Relaxed structures from a DFT study of the Σ97 (5 5 12)[1-10] symmetric tilt grain boundary in bcc Ta

They can include metastable forms and reference structures, such as a clean host or a free molecule. Learned potentials proposed many of the starting structures, and made any amorphous part.

One form of the boundary (Ta112), relaxed in r2SCAN:
112
Lattice="4.6737 0 0 -2.3369 16.2744 0 0 0 26.9453" pbc="T T T"
Ta 1.168 15.406 0.022
Ta 1.168 12.548 0.346
Ta 1.168 9.686 0.417
Ta 1.168 3.942 0.534
Ta 1.168 6.807 0.455
Ta 1.168 1.109 0.878
Ta -1.168 14.553 1.536
Ta -1.168 11.709 1.726
Ta 3.505 5.955 1.82
Ta -1.168 8.838 1.766
Ta 3.505 3.087 1.959
Ta 3.505 0.215 2.457
Ta 1.168 13.686 2.996
Ta 1.168 7.966 3.137
Ta 1.168 10.852 3.104
Ta 1.168 5.091 3.19
Ta 1.168 2.253 3.359
Ta -1.168 15.709 4.171
Ta -1.168 9.981 4.445
Ta -1.168 12.85 4.39
Ta 3.505 4.236 4.534
Ta 3.505 7.099 4.468
Ta 3.505 1.342 4.752
Ta 1.168 14.914 5.684
Ta 1.168 6.325 5.842
Ta 1.168 9.202 5.826
Ta 1.168 12.082 5.797
Ta 1.168 3.413 5.933
Ta 1.168 0.31 6.95
Ta 3.505 2.149 7.136
Ta 3.505 5.033 7.194
Ta 3.505 7.902 7.181
Ta -1.168 10.804 7.177
Ta -1.168 13.714 7.162
Ta 1.168 2.89 8.601
Ta 1.168 5.877 8.57
Ta 1.168 8.785 8.587
Ta 1.168 11.708 8.599
Ta 1.168 14.591 8.591
Ta 3.505 1.038 9.491
Ta 3.505 3.919 9.842
Ta 3.505 6.803 9.86
Ta -1.168 9.712 9.873
Ta -1.168 12.618 9.918
Ta -1.168 15.489 10.005
Ta 1.168 1.952 11.07
Ta 1.168 4.837 11.17
Ta 1.168 7.717 11.212
Ta 1.168 10.628 11.254
Ta 1.168 13.488 11.311
Ta 1.168 16.252 11.883
Ta 3.505 2.847 12.431
Ta 3.505 5.727 12.53
Ta -1.168 8.619 12.56
Ta -1.168 11.495 12.62
Ta -1.168 14.336 12.77
Ta 1.168 0.868 13.495
Ta 1.168 3.726 13.818
Ta 1.168 6.589 13.89
Ta 1.168 9.468 13.928
Ta 1.168 12.332 14.007
Ta 1.168 15.165 14.351
Ta 3.505 1.721 15.009
Ta 3.505 4.565 15.199
Ta 3.505 7.436 15.239
Ta -1.168 10.32 15.293
Ta -1.168 13.188 15.432
Ta -1.168 16.059 15.929
Ta 1.168 2.588 16.469
Ta 1.168 5.422 16.576
Ta 1.168 8.308 16.61
Ta 1.168 11.183 16.662
Ta 1.168 14.021 16.832
Ta 3.505 0.565 17.644
Ta 3.505 3.424 17.862
Ta 3.505 6.293 17.917
Ta -1.168 9.175 17.941
Ta -1.168 12.038 18.007
Ta -1.168 14.933 18.225
Ta 1.168 1.36 19.156
Ta 1.168 4.193 19.269
Ta 1.168 7.072 19.299
Ta 1.168 9.949 19.315
Ta 1.168 12.862 19.406
Ta 1.168 15.964 20.423
Ta 3.505 2.56 20.635
Ta 3.505 5.471 20.65
Ta -1.168 14.125 20.609
Ta -1.168 8.373 20.654
Ta -1.168 11.242 20.667
Ta 1.168 10.398 22.043
Ta 1.168 1.683 22.064
Ta 1.168 4.567 22.071
Ta 1.168 7.489 22.059
Ta 1.168 13.384 22.073
Ta -1.168 15.236 22.964
Ta 3.505 6.563 23.345
Ta -1.168 9.471 23.333
Ta -1.168 12.355 23.315
Ta 3.505 3.657 23.391
Ta 3.505 0.785 23.477
Ta 1.168 14.322 24.543
Ta 1.168 11.437 24.642
Ta 1.168 5.646 24.726
Ta 1.168 8.558 24.685
Ta 1.168 2.786 24.784
Ta 1.168 0.023 25.355
Ta -1.168 13.428 25.904
Ta 3.505 7.655 26.033
Ta -1.168 10.548 26.003
Ta 3.505 4.779 26.093
Ta 3.505 1.939 26.242

One form of the boundary (Ta112), relaxed in r2SCAN:
112
Lattice="4.6737 0 0 -2.3369 16.2744 0 0 0 26.9453" pbc="T T T"
Ta 2.337 8.352 0.138
Ta 2.337 5.549 0.678
Ta 2.337 2.715 0.785
Ta 0 16.103 0.818
Ta 0 13.228 0.871
Ta 0 10.39 1.041
Ta 0 7.572 1.853
Ta 0 1.844 2.126
Ta 0 4.713 2.071
Ta 2.337 15.237 2.149
Ta 2.337 12.374 2.215
Ta 2.337 9.479 2.433
Ta 2.337 6.777 3.365
Ta 2.337 1.065 3.507
Ta 2.337 3.944 3.478
Ta 0 14.462 3.524
Ta 0 11.55 3.615
Ta 0 8.448 4.631
Ta 0 5.577 4.844
Ta 2.337 10.287 4.818
Ta 0 2.666 4.859
Ta 2.337 13.17 4.876
Ta 2.337 16.039 4.863
Ta 2.337 0.648 6.268
Ta 2.337 3.57 6.28
Ta 2.337 6.454 6.272
Ta 0 11.027 6.282
Ta 0 14.014 6.251
Ta 2.337 9.176 7.172
Ta 2.337 12.056 7.524
Ta 2.337 14.94 7.542
Ta 0 1.575 7.554
Ta 0 4.48 7.599
Ta 0 7.352 7.686
Ta 0 10.09 8.751
Ta 2.337 2.491 8.935
Ta 0 12.974 8.851
Ta 0 15.854 8.893
Ta 2.337 5.351 8.993
Ta 2.337 8.114 9.564
Ta 2.337 10.984 10.112
Ta 0 0.482 10.241
Ta 2.337 13.864 10.211
Ta 0 3.358 10.302
Ta 0 6.198 10.451
Ta 0 9.005 11.176
Ta 0 11.863 11.5
Ta 2.337 1.33 11.609
Ta 0 14.726 11.571
Ta 2.337 4.195 11.688
Ta 2.337 7.028 12.032
Ta 2.337 9.859 12.69
Ta 2.337 12.703 12.88
Ta 2.337 15.573 12.92
Ta 0 2.183 12.974
Ta 0 5.05 13.113
Ta 0 7.922 13.611
Ta 0 10.725 14.15
Ta 2.337 0.171 14.291
Ta 2.337 3.046 14.344
Ta 0 13.559 14.258
Ta 2.337 5.884 14.513
Ta 2.337 8.702 15.325
Ta 2.337 11.562 15.544
Ta 0 1.038 15.622
Ta 2.337 14.43 15.599
Ta 0 3.901 15.688
Ta 0 6.795 15.906
Ta 0 9.497 16.838
Ta 2.337 1.812 16.996
Ta 0 12.33 16.951
Ta 0 15.21 16.98
Ta 2.337 4.724 17.087
Ta 2.337 7.827 18.104
Ta 0 0.235 18.335
Ta 0 3.104 18.348
Ta 0 5.988 18.29
Ta 2.337 10.698 18.316
Ta 2.337 13.608 18.331
Ta 2.337 2.26 19.724
Ta 0 9.82 19.745
Ta 0 15.626 19.741
Ta 2.337 5.247 19.755
Ta 0 12.704 19.753
Ta 0 7.099 20.645
Ta 0 1.334 21.014
Ta 0 4.218 20.996
Ta 2.337 14.7 21.027
Ta 2.337 11.794 21.072
Ta 2.337 8.923 21.159
Ta 2.337 6.185 22.224
Ta 2.337 3.3 22.324
Ta 2.337 0.42 22.366
Ta 0 13.783 22.408
Ta 0 10.924 22.466
Ta 0 8.16 23.037
Ta 0 5.291 23.585
Ta 0 2.411 23.684
Ta 2.337 15.793 23.714
Ta 2.337 12.916 23.774
Ta 2.337 10.076 23.924
Ta 2.337 7.269 24.649
Ta 2.337 1.549 25.044
Ta 2.337 4.411 24.972
Ta 0 14.944 25.082
Ta 0 12.079 25.161
Ta 0 9.246 25.505
Ta 0 6.416 26.163
Ta 0 0.701 26.393
Ta 0 3.572 26.353
Ta 2.337 14.092 26.447
Ta 2.337 11.224 26.586

One form of the boundary (Ta110), relaxed in r2SCAN:
110
Lattice="4.6737 0 0 -2.3369 16.2744 0 0 0 26.5351" pbc="T T T"
Ta 1.168 15.789 0.134
Ta 1.168 12.944 0.312
Ta 1.168 4.221 0.45
Ta 1.168 7.117 0.406
Ta 1.168 10.038 0.387
Ta 1.168 1.358 0.841
Ta -1.168 14.932 1.638
Ta 3.505 3.249 1.737
Ta 3.505 6.173 1.748
Ta -1.168 9.086 1.705
Ta -1.168 12.031 1.679
Ta 3.505 0.59 2.935
Ta 1.168 8.134 3.048
Ta 1.168 11.078 3.035
Ta 1.168 14 2.993
Ta 1.168 5.222 3.057
Ta 1.168 2.357 3.34
Ta 3.505 4.142 4.278
Ta 3.505 7.182 4.326
Ta -1.168 10.128 4.305
Ta -1.168 13.06 4.303
Ta -1.168 15.958 4.358
Ta 1.168 6.305 5.689
Ta 1.168 9.211 5.703
Ta 1.168 12.143 5.705
Ta 1.168 15.059 5.734
Ta 1.168 3.395 5.798
Ta 3.505 1.656 6.09
Ta 3.505 4.702 6.956
Ta 3.505 7.632 7.024
Ta -1.168 10.548 7.038
Ta -1.168 13.447 7.084
Ta 1.168 0.001 7.222
Ta 1.168 2.605 8.277
Ta 1.168 5.536 8.334
Ta 1.168 8.438 8.392
Ta 1.168 11.361 8.404
Ta 1.168 14.233 8.504
Ta 3.505 0.77 8.877
Ta 3.505 3.55 9.601
Ta 3.505 6.423 9.652
Ta -1.168 9.347 9.695
Ta -1.168 12.265 9.741
Ta -1.168 15.129 9.891
Ta 1.168 1.556 10.744
Ta 1.168 4.431 10.928
Ta 1.168 7.329 11.002
Ta 1.168 10.26 11.03
Ta 1.168 13.154 11.122
Ta 1.168 15.977 11.545
Ta 3.505 2.455 12.217
Ta 3.505 5.335 12.298
Ta -1.168 8.248 12.33
Ta -1.168 11.146 12.375
Ta -1.168 14.05 12.477
Ta 1.168 0.486 13.402
Ta 1.168 3.33 13.58
Ta 1.168 6.237 13.654
Ta 1.168 9.158 13.673
Ta 1.168 12.053 13.717
Ta 1.168 14.916 14.109
Ta 3.505 1.343 14.905
Ta 3.505 4.244 14.947
Ta 3.505 7.188 14.972
Ta -1.168 10.101 15.015
Ta -1.168 13.025 15.005
Ta -1.168 15.685 16.203
Ta 1.168 2.274 16.26
Ta 1.168 5.196 16.302
Ta 1.168 8.14 16.315
Ta 1.168 11.053 16.325
Ta 1.168 13.917 16.608
Ta -1.168 12.132 17.545
Ta 3.505 0.316 17.626
Ta 3.505 3.214 17.571
Ta 3.505 6.146 17.573
Ta -1.168 9.092 17.593
Ta 1.168 1.216 19.002
Ta 1.168 4.131 18.973
Ta 1.168 7.064 18.971
Ta 1.168 9.969 18.956
Ta 1.168 12.879 19.066
Ta -1.168 14.619 19.358
Ta -1.168 11.573 20.224
Ta 3.505 5.726 20.306
Ta -1.168 8.642 20.291
Ta 3.505 2.828 20.352
Ta 3.505 -0.001 20.49
Ta 1.168 13.669 21.544
Ta 1.168 10.738 21.602
Ta 1.168 4.914 21.672
Ta 1.168 7.836 21.659
Ta 1.168 2.041 21.771
Ta -1.168 15.505 22.145
Ta -1.168 9.852 22.92
Ta -1.168 12.725 22.868
Ta 3.505 4.009 23.009
Ta 3.505 6.927 22.962
Ta 3.505 1.146 23.158
Ta 1.168 14.718 24.012
Ta 1.168 11.843 24.196
Ta 1.168 6.014 24.297
Ta 1.168 8.945 24.27
Ta 1.168 3.12 24.389
Ta 1.168 0.298 24.813
Ta -1.168 13.819 25.484
Ta 3.505 5.129 25.642
Ta 3.505 8.026 25.597
Ta -1.168 10.939 25.566
Ta 3.505 2.225 25.744

One form of the boundary (Ta222), relaxed in r2SCAN:
222
Lattice="9.3474 0 0 2.3369 16.2744 0 0 0 26.7658" pbc="T T T"
Ta 7.023 8.311 0.089
Ta 7.013 5.481 0.643
Ta 2.326 2.594 0.738
Ta 7.014 2.609 0.712
Ta 2.333 5.485 0.68
Ta 9.348 15.984 0.737
Ta 9.357 10.196 0.845
Ta 4.676 13.072 0.817
Ta 9.349 13.095 0.788
Ta 4.671 15.963 0.77
Ta 4.668 10.219 0.977
Ta 4.658 7.428 1.671
Ta 9.352 7.502 1.881
Ta 4.668 4.583 2.008
Ta 9.346 4.615 2.025
Ta 4.665 1.703 2.08
Ta 9.346 1.717 2.094
Ta 2.331 15.086 2.106
Ta 7.014 15.084 2.105
Ta 2.353 12.196 2.161
Ta 6.993 12.21 2.172
Ta 2.309 9.349 2.505
Ta 7.034 9.369 2.576
Ta 2.317 6.587 3.297
Ta 7.021 6.589 3.273
Ta 2.332 0.798 3.429
Ta 7.007 0.808 3.407
Ta 2.323 3.703 3.401
Ta 7.014 3.719 3.378
Ta 9.35 11.275 3.433
Ta 4.668 14.175 3.467
Ta 9.35 14.185 3.454
Ta 4.666 11.3 3.598
Ta 4.665 8.451 4.139
Ta 4.674 5.645 4.645
Ta 9.341 8.589 4.615
Ta 4.674 2.792 4.746
Ta 9.338 5.72 4.711
Ta 9.338 2.813 4.769
Ta 2.336 13.27 4.808
Ta 7.004 13.278 4.806
Ta 2.324 16.166 4.776
Ta 7.017 16.158 4.774
Ta 2.26 10.414 5.022
Ta 7.076 10.433 5.043
Ta 7.011 1.887 6.049
Ta 2.334 4.787 6.032
Ta 7.005 4.796 6.022
Ta 2.31 7.674 5.962
Ta 7.027 7.69 5.965
Ta 9.352 12.218 6.04
Ta 2.332 1.887 6.066
Ta 4.663 12.411 6.137
Ta 9.349 15.233 6.063
Ta 4.671 15.269 6.096
Ta 4.656 9.554 6.419
Ta 4.675 6.786 7.323
Ta 4.69 1.045 7.446
Ta 4.677 3.936 7.432
Ta 9.336 3.974 7.447
Ta 9.334 6.856 7.435
Ta 9.33 1.055 7.454
Ta 7.015 11.499 7.539
Ta 2.295 14.42 7.459
Ta 7.052 14.429 7.455
Ta 2.329 11.48 7.553
Ta 9.339 9.708 7.742
Ta 9.355 12.824 8.727
Ta 2.336 2.548 8.791
Ta 7.008 2.521 8.783
Ta 2.342 5.438 8.799
Ta 6.996 5.44 8.801
Ta 2.463 8.285 8.78
Ta 6.88 8.28 8.846
Ta 4.676 10.375 8.829
Ta 4.676 13.168 8.805
Ta 9.353 15.845 8.776
Ta 4.672 15.958 8.792
Ta 7.144 10.864 10.12
Ta 7.077 13.823 10.149
Ta 4.7 0.451 10.176
Ta 9.325 0.455 10.183
Ta 4.682 3.378 10.19
Ta 9.336 3.381 10.19
Ta 9.331 6.234 10.231
Ta 4.678 6.272 10.235
Ta 2.22 10.794 10.168
Ta 2.278 13.805 10.153
Ta 9.341 8.988 10.58
Ta 4.663 9.028 11.071
Ta 4.671 11.862 11.442
Ta 9.358 11.85 11.443
Ta 4.673 14.74 11.444
Ta 9.355 14.752 11.444
Ta 2.338 1.378 11.472
Ta 7.01 1.39 11.471
Ta 2.342 4.294 11.506
Ta 6.998 4.306 11.525
Ta 2.315 7.185 11.564
Ta 7.015 7.175 11.66
Ta 7.038 9.906 12.582
Ta 2.305 9.853 12.688
Ta 7.018 12.774 12.747
Ta 4.679 2.304 12.826
Ta 9.342 2.299 12.828
Ta 2.336 12.759 12.755
Ta 2.329 15.653 12.799
Ta 7.022 15.657 12.795
Ta 4.682 5.174 12.911
Ta 9.334 5.194 12.889
Ta 9.353 8.001 13.291
Ta 4.661 7.963 13.472
Ta 4.672 10.793 14.026
Ta 2.336 0.29 14.12
Ta 9.352 10.79 14.063
Ta 4.67 13.665 14.095
Ta 9.359 13.68 14.12
Ta 7.014 0.311 14.153
Ta 2.336 3.179 14.171
Ta 7.008 3.203 14.2
Ta 2.327 6.078 14.227
Ta 7.016 6.056 14.36
Ta 7.026 8.847 15.054
Ta 2.332 8.773 15.264
Ta 2.339 11.659 15.408
Ta 7.016 11.692 15.391
Ta 4.67 1.191 15.488
Ta 9.353 1.188 15.488
Ta 9.331 4.078 15.544
Ta 2.338 14.557 15.477
Ta 7.019 14.571 15.463
Ta 4.692 4.065 15.555
Ta 9.375 6.925 15.888
Ta 4.651 6.905 15.959
Ta 4.663 9.685 16.656
Ta 9.367 9.687 16.68
Ta 2.335 2.089 16.837
Ta 2.334 5 16.816
Ta 4.67 12.556 16.761
Ta 9.361 12.571 16.784
Ta 4.677 15.467 16.79
Ta 9.352 15.476 16.812
Ta 7.016 2.099 16.85
Ta 7.018 4.974 16.981
Ta 7.019 7.823 17.522
Ta 2.344 7.685 17.998
Ta 7.01 10.629 18.028
Ta 2.346 10.555 18.093
Ta 7.01 13.482 18.129
Ta 4.667 0.117 18.156
Ta 9.36 0.109 18.159
Ta 4.681 2.997 18.189
Ta 9.348 3.004 18.191
Ta 2.346 13.461 18.152
Ta 4.608 5.842 18.425
Ta 9.424 5.86 18.405
Ta 4.658 8.585 19.348
Ta 9.375 8.6 19.345
Ta 2.336 1.042 19.446
Ta 2.332 4.056 19.423
Ta 4.68 11.478 19.405
Ta 9.35 11.488 19.415
Ta 4.673 14.387 19.432
Ta 9.352 14.388 19.449
Ta 7.014 1.006 19.478
Ta 7.021 3.863 19.52
Ta 7.028 6.721 19.802
Ta 7.009 9.489 20.705
Ta 4.632 1.845 20.838
Ta 9.389 1.855 20.842
Ta 2.35 9.418 20.818
Ta 2.348 12.3 20.83
Ta 7.008 12.339 20.815
Ta 2.354 15.22 20.837
Ta 6.994 15.23 20.829
Ta 4.669 4.775 20.921
Ta 9.356 4.794 20.936
Ta 2.346 6.567 21.125
Ta 2.329 3.451 22.11
Ta 7.012 0.316 22.175
Ta 2.332 0.429 22.159
Ta 7.009 3.106 22.188
Ta 7.009 5.899 22.212
Ta 4.805 7.994 22.229
Ta 9.222 7.99 22.163
Ta 4.689 10.835 22.184
Ta 9.342 10.836 22.182
Ta 9.348 13.727 22.174
Ta 4.677 13.753 22.166
Ta 4.607 2.451 23.532
Ta 9.407 2.47 23.535
Ta 4.54 5.41 23.503
Ta 9.464 5.48 23.551
Ta 2.353 10.04 23.614
Ta 7.006 10.002 23.618
Ta 2.349 12.893 23.573
Ta 7.003 12.896 23.573
Ta 2.359 15.82 23.565
Ta 6.984 15.824 23.559
Ta 2.343 7.287 23.963
Ta 7.022 7.247 24.453
Ta 2.329 1.523 24.827
Ta 7.011 1.534 24.827
Ta 2.327 4.424 24.825
Ta 7.013 4.413 24.825
Ta 9.369 9.089 24.947
Ta 4.686 11.968 24.908
Ta 9.342 11.981 24.889
Ta 4.674 14.885 24.854
Ta 9.346 14.897 24.855
Ta 4.669 9.099 25.043
Ta 4.646 6.369 25.965
Ta 4.667 3.501 26.13
Ta 9.349 3.515 26.137
Ta 9.379 6.422 26.071
Ta 4.662 0.618 26.178
Ta 9.355 0.622 26.182
Ta 2.342 13.975 26.211
Ta 7.006 13.97 26.209
Ta 2.35 11.08 26.271
Ta 7.002 11.101 26.293
Ta 2.332 8.273 26.673

One form of the boundary (Ta114), relaxed in r2SCAN:
114
Lattice="4.6737 0 0 -2.3369 16.2744 0 0 0 27.3837" pbc="T T T"
Ta -1.168 13.922 0.308
Ta -1.168 11.08 0.518
Ta 3.505 5.411 0.645
Ta -1.168 8.244 0.575
Ta 3.505 2.597 0.893
Ta 1.168 15.972 1.343
Ta 1.168 13.089 1.78
Ta 1.168 10.263 1.901
Ta 1.168 7.431 1.964
Ta 1.168 4.581 2.062
Ta 1.168 1.722 2.37
Ta -1.168 15.05 2.792
Ta -1.168 12.246 3.218
Ta -1.168 9.432 3.311
Ta 3.505 6.587 3.354
Ta 3.505 3.741 3.487
Ta 3.505 0.867 3.742
Ta 1.168 14.276 4.455
Ta 1.168 11.43 4.615
Ta 1.168 5.738 4.707
Ta 1.168 8.589 4.676
Ta 1.168 2.882 4.839
Ta -1.168 16.201 5.065
Ta -1.168 13.488 5.946
Ta -1.168 10.68 6.041
Ta 3.505 4.983 6.116
Ta 3.505 7.837 6.07
Ta 3.505 2.069 6.234
Ta 1.168 15.196 7.222
Ta 1.168 0.78 7.417
Ta 1.168 6.538 7.441
Ta 1.168 9.418 7.434
Ta 1.168 12.315 7.421
Ta 1.168 3.674 7.469
Ta 3.505 4.51 8.841
Ta 3.505 1.531 8.857
Ta 3.505 7.398 8.855
Ta -1.168 10.3 8.866
Ta -1.168 13.17 8.876
Ta -1.168 15.909 9.735
Ta 1.168 2.557 10.082
Ta 1.168 5.434 10.143
Ta 1.168 8.317 10.153
Ta 1.168 11.201 10.199
Ta 1.168 14.061 10.289
Ta 3.505 0.573 11.28
Ta 3.505 3.479 11.415
Ta 3.505 6.335 11.508
Ta -1.168 9.206 11.546
Ta -1.168 12.038 11.617
Ta -1.168 14.811 12.091
Ta 1.168 1.469 12.606
Ta 1.168 4.343 12.818
Ta 1.168 7.201 12.877
Ta 1.168 10.046 12.941
Ta 1.168 12.859 13.057
Ta 1.168 15.692 13.622
Ta 3.505 2.353 14
Ta 3.505 5.195 14.209
Ta 3.505 8.03 14.267
Ta -1.168 10.863 14.337
Ta -1.168 13.677 14.585
Ta 1.168 0.302 15.035
Ta 1.168 3.185 15.472
Ta 1.168 6.011 15.593
Ta 1.168 8.843 15.656
Ta 1.168 11.693 15.754
Ta 1.168 14.553 16.062
Ta 3.505 1.224 16.483
Ta 3.505 4.028 16.91
Ta 3.505 6.842 17.003
Ta -1.168 9.688 17.046
Ta -1.168 12.533 17.179
Ta -1.168 15.407 17.434
Ta 1.168 1.998 18.146
Ta 1.168 4.844 18.307
Ta 1.168 7.686 18.368
Ta 1.168 10.536 18.399
Ta 1.168 13.393 18.531
Ta 3.505 0.073 18.757
Ta 3.505 2.786 19.638
Ta 3.505 5.594 19.733
Ta -1.168 8.437 19.761
Ta -1.168 11.292 19.808
Ta -1.168 14.205 19.926
Ta 1.168 1.078 20.914
Ta 1.168 3.959 21.113
Ta 1.168 6.857 21.126
Ta 1.168 9.736 21.133
Ta 1.168 15.495 21.109
Ta 1.168 12.6 21.161
Ta -1.168 8.876 22.547
Ta -1.168 11.764 22.533
Ta -1.168 14.744 22.549
Ta 3.505 3.105 22.568
Ta 3.505 5.975 22.557
Ta 3.505 0.366 23.427
Ta 1.168 7.957 23.845
Ta 1.168 10.84 23.835
Ta 1.168 13.718 23.774
Ta 1.168 5.073 23.891
Ta 1.168 2.213 23.981
Ta -1.168 15.702 24.971
Ta -1.168 12.796 25.107
Ta 3.505 7.069 25.238
Ta -1.168 9.939 25.2
Ta 3.505 4.236 25.309
Ta 3.505 1.463 25.783
Ta 1.168 14.805 26.298
Ta 1.168 11.932 26.51
Ta 1.168 6.229 26.633
Ta 1.168 9.073 26.569
Ta 1.168 3.416 26.749
Ta 1.168 0.583 27.314

One form of the boundary (Ta120), relaxed in r2SCAN:
120
Lattice="4.6737 0 0 -2.3369 16.2744 0 0 0 28.8613" pbc="T T T"
Ta 2.337 13.035 0.021
Ta 2.337 10.125 0.194
Ta 2.337 7.209 0.255
Ta 2.337 4.308 0.355
Ta 2.337 1.477 0.562
Ta 0 15.003 1.024
Ta 0 12.166 1.388
Ta 0 9.254 1.534
Ta 0 6.329 1.584
Ta 0 3.457 1.757
Ta 0 0.659 2.125
Ta 2.337 14.177 2.563
Ta 2.337 11.313 2.772
Ta 2.337 8.383 2.859
Ta 2.337 5.456 2.965
Ta 2.337 2.569 3.208
Ta 0 16.099 3.728
Ta 0 13.305 3.994
Ta 0 10.413 4.13
Ta 0 7.489 4.186
Ta 0 4.605 4.309
Ta 0 1.79 4.889
Ta 2.337 15.268 5.198
Ta 2.337 9.528 5.43
Ta 2.337 12.433 5.366
Ta 2.337 6.62 5.498
Ta 2.337 3.688 5.61
Ta 2.337 1.035 6.487
Ta 0 14.52 6.668
Ta 0 8.74 6.798
Ta 0 11.649 6.765
Ta 0 5.812 6.882
Ta 0 2.721 7.665
Ta 2.337 4.48 8.035
Ta 2.337 16.121 8.019
Ta 2.337 7.401 8.123
Ta 2.337 10.311 8.1
Ta 2.337 13.23 8.077
Ta 2.337 0.72 9.444
Ta 0 5.226 9.513
Ta 0 8.263 9.48
Ta 0 11.208 9.493
Ta 0 14.132 9.493
Ta 2.337 3.391 10.432
Ta 2.337 6.295 10.721
Ta 2.337 9.221 10.745
Ta 2.337 12.162 10.765
Ta 2.337 15.057 10.824
Ta 0 1.607 10.919
Ta 0 4.319 11.99
Ta 0 7.245 12.023
Ta 0 10.166 12.069
Ta 0 13.094 12.145
Ta 0 15.939 12.236
Ta 2.337 2.365 12.883
Ta 2.337 5.249 13.284
Ta 2.337 8.164 13.368
Ta 2.337 11.085 13.407
Ta 2.337 13.954 13.561
Ta 0 0.477 13.784
Ta 0 3.239 14.452
Ta 0 6.149 14.625
Ta 0 9.066 14.686
Ta 0 11.967 14.786
Ta 0 14.797 14.993
Ta 2.337 1.271 15.455
Ta 2.337 4.108 15.819
Ta 2.337 7.02 15.965
Ta 2.337 9.945 16.014
Ta 2.337 12.817 16.188
Ta 2.337 15.615 16.556
Ta 0 2.098 16.993
Ta 0 4.962 17.202
Ta 0 7.892 17.29
Ta 0 10.818 17.396
Ta 0 13.706 17.639
Ta 2.337 0.175 18.159
Ta 2.337 2.969 18.425
Ta 2.337 5.861 18.561
Ta 2.337 8.786 18.617
Ta 2.337 11.67 18.74
Ta 2.337 14.485 19.32
Ta 0 1.006 19.629
Ta 0 3.842 19.797
Ta 0 6.747 19.861
Ta 0 9.655 19.929
Ta 0 12.586 20.041
Ta 0 15.239 20.918
Ta 2.337 1.754 21.099
Ta 2.337 4.625 21.195
Ta 2.337 7.534 21.229
Ta 2.337 10.462 21.313
Ta 2.337 13.554 22.095
Ta 0 0.153 22.449
Ta 0 3.045 22.508
Ta 0 5.964 22.53
Ta 0 11.795 22.466
Ta 0 8.873 22.554
Ta 2.337 2.142 23.923
Ta 2.337 5.066 23.924
Ta 2.337 8.011 23.91
Ta 2.337 11.049 23.944
Ta 0 15.554 23.875
Ta 0 12.884 24.862
Ta 0 4.112 25.196
Ta 0 7.054 25.175
Ta 0 9.979 25.152
Ta 0 1.217 25.255
Ta 2.337 14.667 25.35
Ta 2.337 11.956 26.421
Ta 2.337 6.109 26.5
Ta 2.337 9.029 26.453
Ta 2.337 3.18 26.576
Ta 2.337 0.336 26.667
Ta 0 13.91 27.314
Ta 0 11.026 27.715
Ta 0 5.19 27.838
Ta 0 8.11 27.799
Ta 0 2.32 27.992
Ta 2.337 15.797 28.215
